Relaxed structures: Fm-3m PbS(111) on P-62m CaAgP(10-10)

2 cells of PbS(111) on 1 of CaAgP(10-10), with [10-1] along [0001]; the film is strained by −0.7% and −3.8% in the plane and +2.8% along its normal. The learned potential PET-MAD placed the film on the substrate, for up to three pairs of terminations. DFT then relaxed up to 6 Å on each side of the interface, with the rest of the substrate held and the rest of the film rigid, and the same atoms of each slab alone.

The interface (12 Ag, 12 Ca, 12 P, 14 Pb and 14 S atoms), relaxed in r2SCAN+rVV10:
64
Lattice="4.1728 0 0 0 7.004 0 0 0 61.44" pbc="T T F"
Ca 4.171 1.841 6.596
P 2.083 0.095 7.049
Ag 2.081 4.626 7.683
P 0 3.505 8.974
Ca 4.17 6.436 9.004
Ag 2.085 1.778 9.071
Ag 2.085 4.391 10.586
P 2.085 0.011 11.09
Ca 0 2.057 11.537
Ca 0 5.559 12.598
P 2.086 3.502 13.078
Ag 2.086 0.879 13.577
P 0 0 15.1
Ca 0 2.889 15.1
Ag 2.086 5.245 15.1
Ag 2.086 0.879 16.623
P 2.086 3.502 17.122
Ca 0 5.559 17.602
Ca 0 2.057 18.664
P 2.086 0 19.144
Ag 2.086 4.381 19.643
Ag 2.086 1.744 21.166
P 0 3.502 21.166
Ca 0 6.391 21.166
Ag 2.086 4.381 22.689
P 2.086 0 23.188
Ca 0 2.057 23.668
Ca 0 5.548 24.744
P 2.087 3.493 25.202
Ag 2.086 0.853 25.686
Ca 0.001 2.867 27.206
Ag 2.087 5.242 27.272
P 0.002 6.941 27.282
Ag 2.088 0.879 28.651
P 2.088 3.475 29.174
Ca 0.002 5.52 30.036
Pb 0.002 2.162 30.729
S 2.088 6.961 31.301
S 0.001 4.236 32.599
Pb 4.172 6.651 33.733
Pb 2.088 3.074 34.059
S 2.087 5.465 35.463
S 0.001 2.008 35.946
Pb 2.087 0.853 37.502
Pb 0.001 4.355 37.502
S 2.087 3.187 39.267
S 0.001 6.689 39.267
Pb 0.001 2.02 41.031
Pb 2.087 5.522 41.031
S 2.087 0.853 42.796
S 0.001 4.355 42.796
Pb 2.087 3.187 44.561
Pb 0.001 6.689 44.561
S 0.001 2.02 46.325
S 2.087 5.522 46.325
Pb 2.087 0.853 48.09
Pb 0.001 4.355 48.09
S 0.002 6.779 49.81
S 2.09 3.178 49.928
Pb 0.005 2.075 51.611
Pb 2.089 5.55 51.672
S 0.006 4.506 53.315
S 2.09 0.828 53.552
Pb 0.004 6.619 54.857

The strained slab of Fm-3m PbS(111) alone (14 Pb and 14 S atoms), relaxed in r2SCAN+rVV10:
28
Lattice="4.1728 0 0 0 7.004 0 0 0 38.4" pbc="T T F"
Pb 0 2.026 7.199
S 2.086 0.784 8.471
S 0 4.176 8.715
Pb 2.086 3.112 10.344
Pb 0 6.576 10.415
S 2.086 5.467 12.072
S 0 1.893 12.209
Pb 2.086 0.797 13.907
Pb 4.172 4.299 13.907
S 2.086 3.132 15.671
S 4.172 6.634 15.671
Pb 4.172 1.965 17.436
Pb 2.086 5.467 17.436
S 2.086 0.797 19.201
S 4.172 4.299 19.201
Pb 2.086 3.132 20.965
Pb 4.172 6.634 20.965
S 4.172 1.965 22.73
S 2.086 5.467 22.73
Pb 2.086 0.797 24.495
Pb 4.172 4.299 24.495
S 0.001 6.724 26.215
S 2.088 3.123 26.333
Pb 0.003 2.019 28.016
Pb 2.088 5.494 28.076
S 0.004 4.45 29.719
S 2.088 0.773 29.957
Pb 0.002 6.564 31.262

The interface (12 Ag, 12 Ca, 12 P, 14 Pb and 14 S atoms), relaxed in r2SCAN+rVV10:
64
Lattice="4.1728 0 0 0 7.004 0 0 0 61.44" pbc="T T F"
P 0.003 0.016 6.677
Ca 4.172 2.828 6.686
Ag 2.088 5.462 6.827
Ag 2.083 0.912 8.153
P 2.087 3.493 8.557
Ca 4.172 5.591 9.161
Ca 4.172 2.028 10.188
P 2.086 7.003 10.698
Ag 2.086 4.381 11.167
Ag 2.086 1.744 12.69
P 0 3.502 12.69
Ca 0 6.391 12.69
Ag 2.086 4.381 14.213
P 2.086 0 14.712
Ca 0 2.057 15.193
Ca 0 5.559 16.254
P 2.086 3.502 16.734
Ag 2.086 0.879 17.233
P 0 0 18.756
Ca 0 2.889 18.756
Ag 2.086 5.245 18.756
Ag 2.086 0.879 20.279
P 2.086 3.502 20.778
Ca 0 5.559 21.258
Ca 0 2.057 22.319
P 2.086 0 22.8
Ag 2.086 4.381 23.299
Ag 2.087 1.748 24.812
P 0.001 3.505 24.806
Ca 0 6.393 24.826
Ag 2.087 4.418 26.314
P 2.087 0.013 26.847
Ca 0.001 2.066 27.288
Ca 0.001 5.65 28.485
P 2.088 3.567 28.797
Ag 2.087 0.996 29.361
S 0.002 0.232 30.701
Pb 0.002 3.091 30.8
S 2.09 4.638 32.535
Pb 0.003 6.139 33.516
Pb 2.091 2.331 33.988
S 0.004 3.379 35.437
S 2.091 6.832 35.808
Pb 0.005 1.004 37.399
Pb 2.091 4.506 37.399
S 2.091 2.171 39.164
S 0.005 5.673 39.164
Pb 0.005 3.338 40.929
Pb 2.091 6.84 40.929
S 0.005 1.004 42.694
S 2.091 4.506 42.694
Pb 2.091 2.171 44.458
Pb 0.005 5.673 44.458
S 0.005 3.338 46.223
S 2.091 6.84 46.223
Pb 0.005 1.004 47.988
Pb 2.091 4.506 47.988
S 0.006 5.583 49.708
S 2.093 2.181 49.825
Pb 0.008 3.284 51.509
Pb 2.093 6.813 51.569
S 0.009 0.853 53.212
S 2.093 4.53 53.45
Pb 0.008 5.743 54.755

The interface (12 Ag, 12 Ca, 12 P, 14 Pb and 14 S atoms), relaxed in r2SCAN+rVV10:
64
Lattice="4.1728 0 0 0 7.004 0 0 0 61.44" pbc="T T F"
Ag 2.085 1.207 6.542
P 2.087 3.642 6.807
Ca 0.001 5.488 7.067
Ca 4.171 2.212 8.35
P 2.086 6.979 8.751
Ag 2.081 4.417 9.298
Ag 2.087 1.753 10.799
Ca 4.172 6.405 10.768
P 0.002 3.528 10.865
Ag 2.086 4.381 12.31
P 2.086 0 12.809
Ca 0 2.057 13.289
Ca 0 5.559 14.35
P 2.086 3.502 14.831
Ag 2.086 0.879 15.33
P 0 0 16.852
Ca 0 2.889 16.852
Ag 2.086 5.245 16.852
Ag 2.086 0.879 18.375
P 2.086 3.502 18.874
Ca 0 5.559 19.355
Ca 0 2.057 20.416
P 2.086 0 20.896
Ag 2.086 4.381 21.395
Ag 2.086 1.744 22.918
P 0 3.502 22.918
Ca 0 6.391 22.918
Ag 2.086 4.36 24.439
P 2.086 6.995 24.924
Ca 0 2.05 25.43
Ca 0 5.524 26.442
P 2.086 3.476 26.982
Ag 2.086 0.899 27.418
Ag 2.086 5.266 28.849
P 0 6.991 28.9
Ca 4.172 2.908 29.135
S 2.086 3.241 30.875
Pb 2.086 0.371 30.956
S 0.001 5.876 32.667
Pb 2.087 4.362 33.643
Pb 0.001 1.172 34.139
S 2.087 0.114 35.584
S 0.001 3.662 35.95
Pb 2.087 2.488 37.538
Pb 0.001 5.99 37.538
S 0.001 1.32 39.303
S 2.087 4.822 39.303
Pb 2.087 0.153 41.068
Pb 0.001 3.655 41.068
S 2.087 2.488 42.832
S 0.001 5.99 42.832
Pb 0.001 1.32 44.597
Pb 2.087 4.822 44.597
S 2.087 0.153 46.362
S 0.001 3.655 46.362
Pb 2.087 2.488 48.127
Pb 0.001 5.99 48.127
S 2.088 4.912 49.847
S 0.003 1.311 49.964
Pb 2.091 0.208 51.648
Pb 0.003 3.683 51.708
S 2.092 2.639 53.351
S 0.003 5.965 53.589
Pb 2.09 4.752 54.893
